Relaxed surfaces of RbK2Sc9Te12 (C2/m)

Miller indices refer to the conventional cell with roughly a = 7.4 Å, b = 12.7 Å, c = 15.1 Å, beta = 99.4°. A slab's termination, or an adsorbate's site, needn't be the most stable one. Unless it was free, the lattice is the bulk crystal's, which may come from another functional.

A (001) slab with Rb2Sc9Te12 beyond the crystal's formula (2 K, 3 Rb, 18 Sc and 24 Te atoms), relaxed in r2SCAN+rVV10:
47
Lattice="7.3489 0 0 -3.6767 6.3631 0 0 0 45.6287" pbc="T T F"
Rb 3.671 6.36 8.08
Te 6.098 2.16 10.416
Te 2.423 4.199 10.418
Te -1.181 6.361 10.416
Sc 1.211 2.099 11.959
Sc 4.886 4.258 11.959
Sc 1.242 6.361 11.959
Te 3.672 2.119 13.711
Te -0.003 4.239 13.711
Te 3.67 6.36 13.72
Sc 1.224 2.121 15.379
Sc 4.898 4.237 15.379
Sc 1.218 6.361 15.379
Te 6.123 2.118 17.04
Te 2.448 4.241 17.037
Te -1.23 6.361 17.04
Sc 1.228 2.128 18.747
Sc 4.887 4.238 18.747
Sc 1.225 6.352 18.747
Te 0.01 0.017 20.328
Te 3.683 2.099 20.33
Te -0.026 4.239 20.33
K 6.122 2.118 22.814
Rb 2.446 4.239 22.814
K -1.23 6.36 22.814
Te 4.886 0.016 25.298
Te 1.211 2.098 25.3
Te -2.431 4.238 25.298
Sc 3.668 2.126 26.882
Sc 0.005 4.239 26.882
Sc 3.665 6.35 26.882
Te 6.122 2.117 28.589
Te 2.445 4.237 28.591
Te -1.23 6.36 28.589
Sc 3.674 2.117 30.25
Sc -0.005 4.241 30.25
Sc 3.669 6.357 30.25
Te 1.222 2.118 31.909
Te 4.895 4.239 31.918
Te 1.221 6.359 31.918
Sc 0.009 0.016 33.67
Sc 3.65 2.117 33.67
Sc 0.007 4.22 33.67
Te 6.074 2.117 35.212
Te 2.47 4.279 35.211
Te -1.206 6.318 35.212
Rb 1.222 2.118 37.548

A (001) slab with K2Sc9Te12 beyond the crystal's formula (4 K, 1 Rb, 18 Sc and 24 Te atoms), relaxed in r2SCAN+rVV10:
47
Lattice="7.3489 0 0 -3.6767 6.3631 0 0 0 45.6287" pbc="T T F"
K 0.001 4.239 8.267
Te 2.426 0.038 10.411
Te 6.099 2.078 10.412
Te 2.494 4.24 10.414
Sc 1.213 2.136 11.955
Sc -2.43 4.239 11.955
Sc 1.211 6.343 11.955
Te 3.673 2.119 13.707
Te -0.002 4.239 13.717
Te 3.671 6.36 13.707
Sc 4.9 0 15.377
Sc 1.225 2.116 15.377
Sc 4.895 4.24 15.377
Te 6.123 2.12 17.038
Te 2.446 4.24 17.035
Te -1.227 6.36 17.038
Sc 1.229 2.126 18.746
Sc 4.886 4.24 18.746
Sc 1.227 6.353 18.746
Te 0.01 0.017 20.329
Te 3.684 2.099 20.329
Te -0.025 4.24 20.328
K 6.122 2.119 22.814
Rb 2.446 4.239 22.814
K -1.229 6.359 22.814
Te 4.885 0.016 25.299
Te 1.21 2.097 25.299
Te -2.431 4.238 25.301
Sc 3.665 2.125 26.883
Sc 0.007 4.238 26.883
Sc 3.664 6.352 26.883
Te 6.12 2.118 28.591
Te 2.446 4.238 28.594
Te -1.231 6.358 28.591
Sc 3.67 2.115 30.252
Sc -0.002 4.238 30.252
Sc 3.668 6.362 30.252
Te 1.221 2.118 31.922
Te 4.895 4.239 31.912
Te 1.22 6.359 31.921
Sc 3.682 2.135 33.674
Sc -0.027 4.238 33.674
Sc 3.68 6.342 33.674
Te 2.47 0.037 35.217
Te 6.144 2.077 35.217
Te 2.398 4.238 35.215
K 4.891 4.239 37.362

A (001) slab with RbSc9Te12 beyond the crystal's formula (6 K, 4 Rb, 36 Sc and 48 Te atoms), relaxed in r2SCAN+rVV10:
94
Lattice="7.3489 0 0 0.0045 12.7262 0 0 0 45.6287" pbc="T T F"
Rb 0.038 0.289 8.073
K 0.031 8.249 8.279
Te 2.502 0.007 10.42
Te 2.426 4.243 10.384
Te 2.506 8.483 10.416
Te 6.128 10.613 10.354
Te 6.085 2.187 10.481
Te 6.086 6.299 10.469
Sc 1.239 2.152 11.949
Sc 1.239 6.337 11.946
Sc 1.247 10.609 11.943
Sc 4.918 0.011 11.973
Sc 4.809 4.246 11.988
Sc 4.925 8.48 11.97
Te 3.663 2.114 13.734
Te 7.334 4.246 13.724
Te 3.664 6.378 13.731
Te 0.014 8.494 13.704
Te 3.696 10.607 13.704
Te 0.015 12.723 13.706
Sc 4.908 0 15.379
Sc 1.215 2.126 15.386
Sc 4.89 4.247 15.393
Sc 1.217 6.365 15.385
Sc 4.912 8.49 15.377
Sc 1.241 10.608 15.371
Te 2.452 0.001 17.039
Te 6.12 2.121 17.042
Te 2.444 4.246 17.045
Te 6.123 6.37 17.045
Te 2.456 8.489 17.036
Te 6.136 10.607 17.039
Sc 4.904 0.012 18.75
Sc 1.212 2.124 18.748
Sc 4.902 4.237 18.75
Sc 1.229 6.376 18.749
Sc 1.24 10.599 18.748
Sc 4.893 8.487 18.75
Te 3.65 2.123 20.33
Te 0.01 4.266 20.331
Te 3.686 6.348 20.331
Te 7.33 8.49 20.331
Te 3.692 10.628 20.332
Te 0.016 12.707 20.33
K 2.446 0.003 22.813
Rb 6.123 2.123 22.812
K 2.449 4.245 22.814
K 6.125 6.367 22.815
Rb 2.451 8.488 22.816
K 6.127 10.608 22.815
Te 1.244 2.121 25.298
Te 4.888 4.263 25.298
Te 1.215 6.346 25.298
Te 4.924 8.489 25.299
Te 1.214 10.631 25.299
Te 4.886 12.71 25.297
Sc 7.333 0.012 26.88
Sc 3.681 2.125 26.878
Sc 7.345 4.235 26.88
Sc 3.672 6.374 26.879
Sc 0.013 8.488 26.88
Sc 3.67 10.599 26.879
Te 2.438 0.004 28.59
Te 6.118 2.123 28.592
Te 2.451 4.242 28.584
Te 6.13 6.366 28.584
Te 2.453 8.49 28.587
Te 6.122 10.611 28.589
Sc 0.008 4.246 30.244
Sc 3.684 6.365 30.236
Sc 0.01 8.486 30.242
Sc 3.666 10.612 30.25
Sc 7.333 0.003 30.257
Sc 3.662 2.122 30.251
Te 4.878 0.004 31.925
Te 1.211 2.118 31.925
Te 4.91 4.233 31.898
Te 1.24 6.365 31.905
Te 4.911 8.497 31.895
Te 1.215 10.615 31.923
Sc 3.765 6.365 33.64
Sc 7.327 0.002 33.686
Sc 3.649 2.132 33.659
Sc 7.335 4.275 33.683
Sc 7.335 8.459 33.679
Sc 3.656 10.601 33.655
Te 2.489 8.424 35.148
Te 6.067 2.128 35.213
Te 2.488 4.312 35.16
Te 6.148 6.368 35.245
Te 6.072 10.604 35.209
Te 2.45 12.725 35.274
K 1.194 2.363 37.35
Rb 1.187 10.323 37.556

A (001) slab with Rb2Sc18Te24 beyond the crystal's formula (4 K, 4 Rb, 36 Sc and 48 Te atoms), relaxed in r2SCAN+rVV10:
92
Lattice="7.3489 0 0 0.0045 12.7262 0 0 0 45.6287" pbc="T T F"
Rb 0.005 0.003 7.971
Te 2.49 0.002 10.424
Te 6.114 2.148 10.431
Te 2.444 4.242 10.396
Te 6.116 6.366 10.395
Te 2.445 8.489 10.397
Te 6.117 10.583 10.429
Sc 4.923 0.002 11.946
Sc 1.242 2.148 11.917
Sc 4.876 4.283 11.895
Sc 1.214 6.365 11.867
Sc 4.878 8.449 11.895
Sc 1.244 10.584 11.917
Te 0.014 0.003 13.713
Te 3.681 2.129 13.713
Te 7.342 4.25 13.708
Te 3.66 6.366 13.715
Te 7.344 8.481 13.708
Te 3.683 10.602 13.713
Sc 4.905 0.002 15.383
Sc 1.227 2.132 15.385
Sc 4.897 4.251 15.389
Sc 1.215 6.365 15.39
Sc 4.899 8.481 15.389
Sc 1.23 10.6 15.385
Te 2.45 0.002 17.039
Te 6.125 2.126 17.04
Te 2.449 4.248 17.045
Te 6.122 6.365 17.049
Te 2.45 8.483 17.043
Te 6.128 10.605 17.042
Sc 4.905 0.011 18.743
Sc 1.215 2.125 18.745
Sc 4.902 4.236 18.749
Sc 4.889 8.487 18.749
Sc 1.233 10.598 18.745
Sc 1.226 6.374 18.75
Te 3.651 2.121 20.329
Te 0.01 4.262 20.332
Te 3.685 6.346 20.332
Te 7.327 8.489 20.332
Te 3.688 10.63 20.329
Te 0.015 12.709 20.327
K 2.447 0.002 22.814
Rb 6.122 2.122 22.814
K 2.449 4.244 22.814
K 6.125 6.367 22.814
Rb 2.452 8.49 22.814
K 6.127 10.609 22.814
Te 1.247 2.122 25.297
Te 4.889 4.265 25.297
Te 1.215 6.35 25.297
Te 4.923 8.49 25.3
Te 1.215 10.628 25.301
Te 4.89 12.708 25.3
Sc 7.341 0.013 26.884
Sc 3.685 2.125 26.88
Sc 7.348 4.237 26.878
Sc 3.672 6.375 26.88
Sc 0.01 8.487 26.884
Sc 3.669 10.6 26.885
Te 2.446 0.006 28.586
Te 6.124 2.128 28.586
Te 2.452 4.246 28.58
Te 6.125 6.364 28.583
Te 2.449 8.486 28.589
Te 6.124 10.609 28.59
Sc 7.344 0.012 30.244
Sc 3.675 2.131 30.24
Sc 0.01 4.246 30.239
Sc 3.677 6.36 30.24
Sc 7.346 8.479 30.244
Sc 3.669 10.609 30.245
Te 4.891 0.009 31.915
Te 1.23 2.13 31.92
Te 4.914 4.245 31.914
Te 1.232 6.361 31.92
Te 4.893 8.482 31.915
Te 1.211 10.608 31.916
Sc 7.33 0.027 33.712
Sc 3.696 2.162 33.734
Sc 3.698 6.328 33.734
Sc 7.332 8.464 33.712
Sc 3.651 10.609 33.683
Sc 0.011 4.246 33.762
Te 2.457 0.028 35.199
Te 6.129 2.122 35.232
Te 2.458 4.246 35.233
Te 6.13 6.37 35.233
Te 2.46 8.463 35.198
Te 6.084 10.609 35.204
Rb 1.22 10.608 37.657

A (001) slab with K2Sc18Te24 beyond the crystal's formula (6 K, 2 Rb, 36 Sc and 48 Te atoms), relaxed in r2SCAN+rVV10:
92
Lattice="7.3489 0 0 0.0045 12.7262 0 0 0 45.6287" pbc="T T F"
K 0.019 4.226 8.165
Te 2.445 0 10.398
Te 6.117 2.093 10.43
Te 2.494 4.239 10.427
Te 6.119 6.384 10.425
Te 2.448 8.479 10.401
Te 6.12 10.602 10.397
Sc 1.245 2.092 11.921
Sc 4.928 4.24 11.948
Sc 1.245 6.385 11.918
Sc 4.881 8.519 11.895
Sc 1.218 10.604 11.869
Sc 4.881 12.684 11.897
Te 3.683 2.114 13.714
Te 0.018 4.24 13.714
Te 3.685 6.367 13.714
Te 7.346 8.488 13.71
Te 3.664 10.603 13.717
Te 7.347 12.719 13.71
Sc 1.229 2.111 15.386
Sc 4.909 4.242 15.385
Sc 1.231 6.371 15.386
Sc 4.901 8.488 15.39
Sc 1.219 10.603 15.391
Sc 4.902 12.718 15.391
Te 6.126 2.118 17.04
Te 2.453 4.241 17.04
Te 6.129 6.364 17.044
Te 2.452 8.486 17.043
Te 6.126 10.604 17.05
Te 2.453 12.722 17.046
Sc 4.902 0.008 18.749
Sc 1.217 2.12 18.745
Sc 4.907 4.233 18.744
Sc 1.234 6.373 18.746
Sc 4.89 8.484 18.75
Sc 1.229 10.596 18.751
Te 3.652 2.124 20.329
Te 0.013 4.262 20.328
Te 3.688 6.341 20.329
Te 7.328 8.482 20.332
Te 3.688 10.625 20.332
Te 0.015 12.709 20.332
K 2.448 0.004 22.814
Rb 6.122 2.126 22.814
K 2.448 4.246 22.814
K 6.125 6.365 22.814
Rb 2.452 8.485 22.814
K 6.126 10.607 22.814
Te 1.246 2.13 25.297
Te 4.886 4.27 25.299
Te 1.212 6.349 25.301
Te 4.922 8.488 25.3
Te 1.215 10.628 25.297
Te 4.891 12.713 25.296
Sc 7.344 0.015 26.878
Sc 3.684 2.127 26.879
Sc 7.34 4.239 26.883
Sc 3.666 6.378 26.885
Sc 0.008 8.492 26.883
Sc 3.672 10.603 26.879
Te 2.448 0.008 28.579
Te 6.122 2.125 28.585
Te 2.445 4.247 28.585
Te 6.121 6.37 28.589
Te 2.448 8.494 28.588
Te 6.125 10.616 28.582
Sc 0.006 0.008 30.237
Sc 3.673 2.123 30.238
Sc 7.343 4.241 30.243
Sc 3.665 6.37 30.244
Sc 7.345 8.5 30.243
Sc 3.676 10.62 30.238
Te 4.91 0.009 31.912
Te 1.228 2.124 31.919
Te 4.889 4.244 31.915
Te 1.207 6.371 31.915
Te 4.89 8.497 31.914
Te 1.231 10.618 31.919
Sc 3.693 2.092 33.734
Sc 7.329 4.226 33.711
Sc 3.646 6.371 33.681
Sc 7.329 8.519 33.708
Sc 3.698 10.653 33.732
Sc 0.007 0.008 33.76
Te 2.454 0.009 35.232
Te 6.126 2.132 35.228
Te 2.455 4.227 35.203
Te 6.08 6.373 35.202
Te 2.457 8.519 35.198
Te 6.129 10.612 35.231
K 1.206 6.385 37.464

A (001) slab with Rb3Sc9Te12 beyond the crystal's formula (6 K, 6 Rb, 36 Sc and 48 Te atoms), relaxed in r2SCAN+rVV10:
96
Lattice="7.3489 0 0 0.0045 12.7262 0 0 0 45.6287" pbc="T T F"
Rb 0.015 0.236 8.009
Rb 3.714 6.079 7.964
K 0.004 8.5 8.195
Te 2.484 0.002 10.411
Te 6.081 2.185 10.45
Te 2.406 4.185 10.447
Te 6.15 6.331 10.429
Te 2.501 8.484 10.387
Te 6.11 10.639 10.401
Sc 4.895 0.033 11.978
Sc 1.202 2.091 11.981
Sc 4.859 4.249 12.003
Sc 1.254 6.354 11.98
Sc 4.923 8.486 11.978
Sc 1.245 10.617 11.954
Te 3.659 2.121 13.734
Te 7.341 4.246 13.724
Te 3.681 6.379 13.724
Te 0.018 8.49 13.702
Te 3.685 10.606 13.705
Te 7.347 12.715 13.72
Sc 4.894 0 15.383
Sc 1.211 2.119 15.387
Sc 4.895 4.245 15.387
Sc 1.227 6.366 15.378
Sc 4.915 8.495 15.373
Sc 1.236 10.606 15.374
Te 6.118 2.121 17.042
Te 2.446 4.245 17.042
Te 6.126 6.37 17.04
Te 2.458 8.487 17.035
Te 6.133 10.607 17.04
Te 2.451 12.725 17.043
Sc 4.9 0.01 18.753
Sc 1.21 2.123 18.752
Sc 4.902 4.236 18.752
Sc 1.232 6.375 18.752
Sc 4.894 8.489 18.754
Sc 1.236 10.598 18.753
Te 3.648 2.124 20.332
Te 0.01 4.267 20.332
Te 3.688 6.348 20.332
Te 7.33 8.487 20.333
Te 3.69 10.626 20.335
Te 0.014 12.707 20.332
K 2.446 0.004 22.813
Rb 6.122 2.125 22.811
K 2.449 4.246 22.813
K 6.125 6.366 22.816
Rb 2.452 8.487 22.817
K 6.127 10.608 22.816
Te 1.244 2.125 25.296
Te 4.886 4.263 25.297
Te 1.215 6.345 25.297
Te 4.925 8.487 25.297
Te 1.216 10.63 25.297
Te 4.889 12.711 25.294
Sc 7.338 0.014 26.875
Sc 3.68 2.123 26.875
Sc 7.342 4.237 26.877
Sc 3.672 6.375 26.877
Sc 0.015 8.488 26.877
Sc 3.674 10.601 26.875
Te 2.441 0.004 28.588
Te 6.116 2.124 28.594
Te 2.447 4.241 28.589
Te 6.128 6.366 28.586
Te 2.456 8.491 28.586
Te 6.128 10.613 28.586
Sc 3.679 6.366 30.241
Sc 0.014 8.492 30.241
Sc 3.68 10.612 30.245
Sc 7.338 0.006 30.255
Sc 3.659 2.116 30.256
Sc 7.347 4.246 30.251
Te 4.889 0.006 31.924
Te 1.207 2.121 31.927
Te 4.893 4.232 31.905
Te 1.233 6.365 31.905
Te 4.915 8.49 31.894
Te 1.232 10.622 31.909
Sc 7.319 4.257 33.649
Sc 3.714 6.363 33.626
Sc 0.023 8.521 33.648
Sc 3.651 2.126 33.651
Sc 3.679 10.578 33.65
Sc 7.334 12.721 33.674
Te 6.073 2.128 35.242
Te 2.424 4.28 35.199
Te 6.168 6.426 35.181
Te 2.493 8.427 35.179
Te 6.09 10.61 35.218
Te 2.469 12.698 35.228
K 1.221 2.112 37.433
Rb 1.21 10.375 37.619
Rb 4.86 4.533 37.665

A (001) slab with K6Sc18Te24 beyond the crystal's formula (10 K, 2 Rb, 36 Sc and 48 Te atoms), relaxed in r2SCAN+rVV10:
96
Lattice="7.3489 0 0 0.0045 12.7262 0 0 0 45.6287" pbc="T T F"
K 3.685 2.332 8.226
K 0.029 8.25 8.19
K 3.674 10.617 8.194
Te 2.428 0.032 10.398
Te 6.16 2.124 10.411
Te 2.405 4.31 10.447
Te 6.079 6.306 10.444
Te 2.478 8.453 10.429
Te 6.172 10.611 10.386
Sc 4.912 0.015 11.958
Sc 1.222 2.156 11.98
Sc 4.875 4.214 11.982
Sc 1.183 6.37 12.004
Sc 4.931 8.477 11.983
Sc 1.246 10.608 11.982
Te 0.006 0.003 13.704
Te 3.668 2.111 13.72
Te 7.332 4.243 13.733
Te 3.666 6.37 13.723
Te 0.007 8.501 13.724
Te 3.692 10.612 13.701
Sc 4.906 0.001 15.373
Sc 1.219 2.123 15.382
Sc 4.885 4.242 15.386
Sc 1.22 6.366 15.386
Sc 4.901 8.488 15.377
Sc 1.24 10.618 15.372
Te 2.454 0.003 17.04
Te 6.12 2.121 17.04
Te 2.443 4.243 17.045
Te 6.12 6.367 17.042
Te 2.452 8.492 17.036
Te 6.132 10.609 17.037
Sc 4.906 0.011 18.754
Sc 1.211 2.124 18.754
Sc 4.9 4.237 18.752
Sc 1.228 6.375 18.752
Sc 4.891 8.487 18.752
Sc 1.235 10.601 18.754
Te 3.65 2.123 20.333
Te 0.009 4.266 20.333
Te 3.685 6.348 20.332
Te 7.328 8.49 20.332
Te 3.69 10.628 20.333
Te 0.015 12.708 20.334
K 2.449 0.003 22.814
Rb 6.123 2.124 22.814
K 2.449 4.245 22.814
K 6.124 6.367 22.815
Rb 2.451 8.487 22.815
K 6.125 10.608 22.815
Te 1.246 2.122 25.297
Te 4.889 4.263 25.296
Te 1.216 6.346 25.296
Te 4.924 8.489 25.296
Te 1.214 10.629 25.294
Te 4.889 12.709 25.296
Sc 7.339 0.01 26.875
Sc 3.683 2.124 26.876
Sc 7.346 4.236 26.876
Sc 3.674 6.375 26.876
Sc 0.014 8.487 26.875
Sc 3.668 10.6 26.875
Te 2.442 0.002 28.592
Te 6.122 2.119 28.592
Te 2.454 4.244 28.587
Te 6.131 6.369 28.584
Te 2.454 8.49 28.589
Te 6.12 10.608 28.589
Sc 0.005 4.246 30.242
Sc 3.689 6.369 30.242
Sc 0.006 8.489 30.246
Sc 3.672 2.123 30.252
Sc 3.668 10.61 30.256
Sc 7.339 12.719 30.257
Te 4.882 0 31.928
Te 1.218 2.11 31.904
Te 4.908 4.242 31.906
Te 1.242 6.369 31.896
Te 4.906 8.5 31.909
Te 1.219 10.609 31.925
Sc 7.328 0.004 33.647
Sc 3.643 2.135 33.646
Sc 0.042 4.241 33.624
Sc 3.699 6.398 33.647
Sc 0.003 8.455 33.649
Sc 3.662 10.596 33.671
Te 2.402 0 35.243
Te 6.096 2.158 35.2
Te 2.495 4.305 35.185
Te 6.169 6.301 35.182
Te 2.414 8.487 35.218
Te 6.145 10.579 35.231
K 1.195 2.361 37.438
K 4.889 8.28 37.403
K 4.904 12.721 37.434

A (001) slab (4 K, 2 Rb, 18 Sc and 24 Te atoms), relaxed in r2SCAN+rVV10:
48
Lattice="7.3489 0 0 0.0045 12.7262 0 0 0 30.7643" pbc="T T F"
Rb 7.346 0.012 7.976
K 0.014 4.467 8.234
K 3.711 10.348 8.201
Te 2.494 -0.001 10.389
Te 6.111 2.15 10.402
Te 2.49 4.244 10.413
Te 6.156 10.575 10.435
Te 6.079 6.433 10.453
Te 2.402 8.423 10.453
Sc 4.92 0.002 11.982
Sc 1.244 2.132 11.959
Sc 4.902 4.273 11.983
Sc 1.199 6.33 11.987
Sc 4.858 8.492 12.009
Sc 1.257 10.597 11.987
Te 0.019 0.004 13.701
Te 3.688 2.124 13.702
Te 7.347 4.232 13.721
Te 3.654 6.362 13.736
Te 7.337 8.487 13.73
Te 3.682 10.616 13.729
Sc 4.917 0.011 15.367
Sc 1.247 2.124 15.368
Sc 4.9 4.244 15.382
Sc 1.204 6.363 15.397
Sc 4.882 8.476 15.397
Sc 1.228 10.607 15.382
Te 2.463 0 17.034
Te 6.146 2.125 17.028
Te 2.453 4.255 17.044
Te 6.122 10.597 17.035
Te 6.112 6.363 17.063
Te 2.432 8.483 17.063
Sc 1.252 2.157 18.777
Sc 4.898 4.214 18.782
Sc 1.206 6.355 18.805
Sc 4.88 8.486 18.782
Sc 1.199 10.616 18.777
Sc 4.946 12.722 18.755
Te 0.048 0.064 20.312
Te 3.721 2.054 20.311
Te 3.648 10.639 20.329
Te 7.31 4.243 20.351
Te 3.689 6.337 20.363
Te 7.305 8.488 20.375
K 2.436 4.02 22.53
K 6.093 10.866 22.563
Rb 2.453 8.475 22.789

A (001) slab (8 K, 4 Rb, 36 Sc and 48 Te atoms), relaxed in r2SCAN+rVV10:
96
Lattice="7.3489 0 0 0.0045 12.7262 0 0 0 45.6287" pbc="T T F"
Rb 0.101 0.489 7.9
K 0.073 8.127 8.125
K 3.679 10.592 8.15
Te 6.195 10.616 10.339
Te 2.478 0.036 10.424
Te 2.417 4.242 10.378
Te 2.481 8.449 10.43
Te 6.077 2.177 10.475
Te 6.079 6.311 10.459
Sc 4.929 0.003 11.974
Sc 1.218 2.175 11.961
Sc 4.806 4.248 11.975
Sc 1.215 6.309 11.96
Sc 4.94 8.488 11.972
Sc 1.255 10.61 11.977
Te 3.658 2.113 13.728
Te 7.322 4.245 13.731
Te 3.66 6.379 13.725
Te 0.017 8.491 13.706
Te 3.704 10.607 13.702
Te 0.017 12.725 13.707
Sc 4.91 0.004 15.375
Sc 1.213 2.128 15.387
Sc 4.879 4.246 15.393
Sc 1.215 6.361 15.385
Sc 4.914 8.485 15.374
Sc 1.244 10.608 15.368
Te 2.453 0.001 17.038
Te 6.118 2.123 17.042
Te 2.44 4.245 17.048
Te 6.121 6.367 17.045
Te 2.457 8.488 17.034
Te 6.136 10.607 17.034
Sc 4.904 0.013 18.751
Sc 1.21 2.123 18.752
Sc 4.899 4.236 18.752
Sc 1.227 6.376 18.752
Sc 4.893 8.485 18.752
Sc 1.24 10.599 18.751
Te 3.648 2.121 20.332
Te 0.009 4.265 20.332
Te 3.685 6.349 20.333
Te 7.329 8.491 20.331
Te 3.692 10.627 20.331
Te 0.016 12.706 20.33
K 2.447 0.002 22.813
Rb 6.123 2.122 22.812
K 2.449 4.245 22.814
K 6.125 6.367 22.815
Rb 2.451 8.489 22.816
K 6.127 10.609 22.816
Te 1.245 2.121 25.297
Te 4.889 4.262 25.296
Te 1.216 6.346 25.296
Te 4.925 8.49 25.296
Te 1.214 10.632 25.298
Te 4.886 12.71 25.298
Sc 7.334 0.013 26.878
Sc 3.681 2.126 26.877
Sc 7.347 4.236 26.877
Sc 3.675 6.375 26.877
Sc 0.015 8.488 26.877
Sc 3.67 10.599 26.877
Te 2.438 0.004 28.594
Te 6.117 2.123 28.594
Te 2.453 4.244 28.584
Te 6.134 6.366 28.581
Te 2.455 8.489 28.587
Te 6.121 10.611 28.591
Sc 0.01 4.25 30.243
Sc 3.695 6.365 30.236
Sc 0.012 8.484 30.242
Sc 7.329 0.003 30.26
Sc 3.659 2.126 30.255
Sc 3.664 10.608 30.253
Te 4.87 0.004 31.927
Te 1.208 2.12 31.923
Te 4.914 4.232 31.904
Te 1.252 6.367 31.898
Te 4.915 8.499 31.901
Te 1.212 10.613 31.922
Sc 7.319 0.002 33.651
Sc 3.634 2.123 33.657
Sc 0.01 4.302 33.669
Sc 3.767 6.364 33.654
Sc 0.007 8.437 33.667
Sc 3.644 10.609 33.655
Te 6.092 2.162 35.199
Te 2.495 4.3 35.17
Te 2.497 8.434 35.154
Te 6.096 10.575 35.204
Te 6.157 6.369 35.25
Te 2.383 12.721 35.29
K 4.895 0.019 37.479
K 1.152 2.485 37.504
Rb 1.124 10.122 37.728

A (001) slab with K4Sc9Te12 beyond the crystal's formula (6 K, 1 Rb, 18 Sc and 24 Te atoms), relaxed in r2SCAN+rVV10:
49
Lattice="7.3489 0 0 -3.6767 6.3631 0 0 0 45.6287" pbc="T T F"
K 3.672 2.12 8.178
K -0.001 4.241 8.178
Te 6.142 2.084 10.416
Te 2.467 4.274 10.418
Te -1.268 6.361 10.416
Sc 1.232 2.134 11.997
Sc 4.907 4.224 11.997
Sc 1.202 6.362 11.997
Te 3.672 2.119 13.72
Te -0.002 4.24 13.72
Te 3.671 6.36 13.711
Sc 1.221 2.116 15.378
Sc 4.896 4.242 15.378
Sc 1.224 6.361 15.378
Te 6.122 2.12 17.039
Te 2.446 4.239 17.036
Te -1.227 6.361 17.039
Sc 1.228 2.127 18.755
Sc 4.886 4.241 18.755
Sc 1.227 6.352 18.755
Te 0.01 0.017 20.334
Te 3.684 2.099 20.333
Te -0.026 4.24 20.333
K 6.121 2.118 22.814
Rb 2.446 4.239 22.814
K -1.228 6.36 22.814
Te 4.886 0.016 25.296
Te 1.21 2.097 25.295
Te -2.43 4.238 25.296
Sc 3.665 2.126 26.874
Sc 0.007 4.237 26.874
Sc 3.665 6.351 26.874
Te 6.12 2.117 28.59
Te 2.446 4.239 28.593
Te -1.229 6.358 28.59
Sc 3.669 2.117 30.251
Sc -0.003 4.236 30.251
Sc 3.672 6.362 30.251
Te 1.222 2.118 31.918
Te 4.895 4.238 31.909
Te 1.221 6.359 31.909
Sc 3.691 2.116 33.631
Sc -0.014 4.254 33.631
Sc 3.661 6.344 33.631
Te 2.427 0.03 35.213
Te -1.188 2.117 35.213
Te 2.426 4.204 35.211
K 4.894 4.237 37.451
K 1.22 6.358 37.451
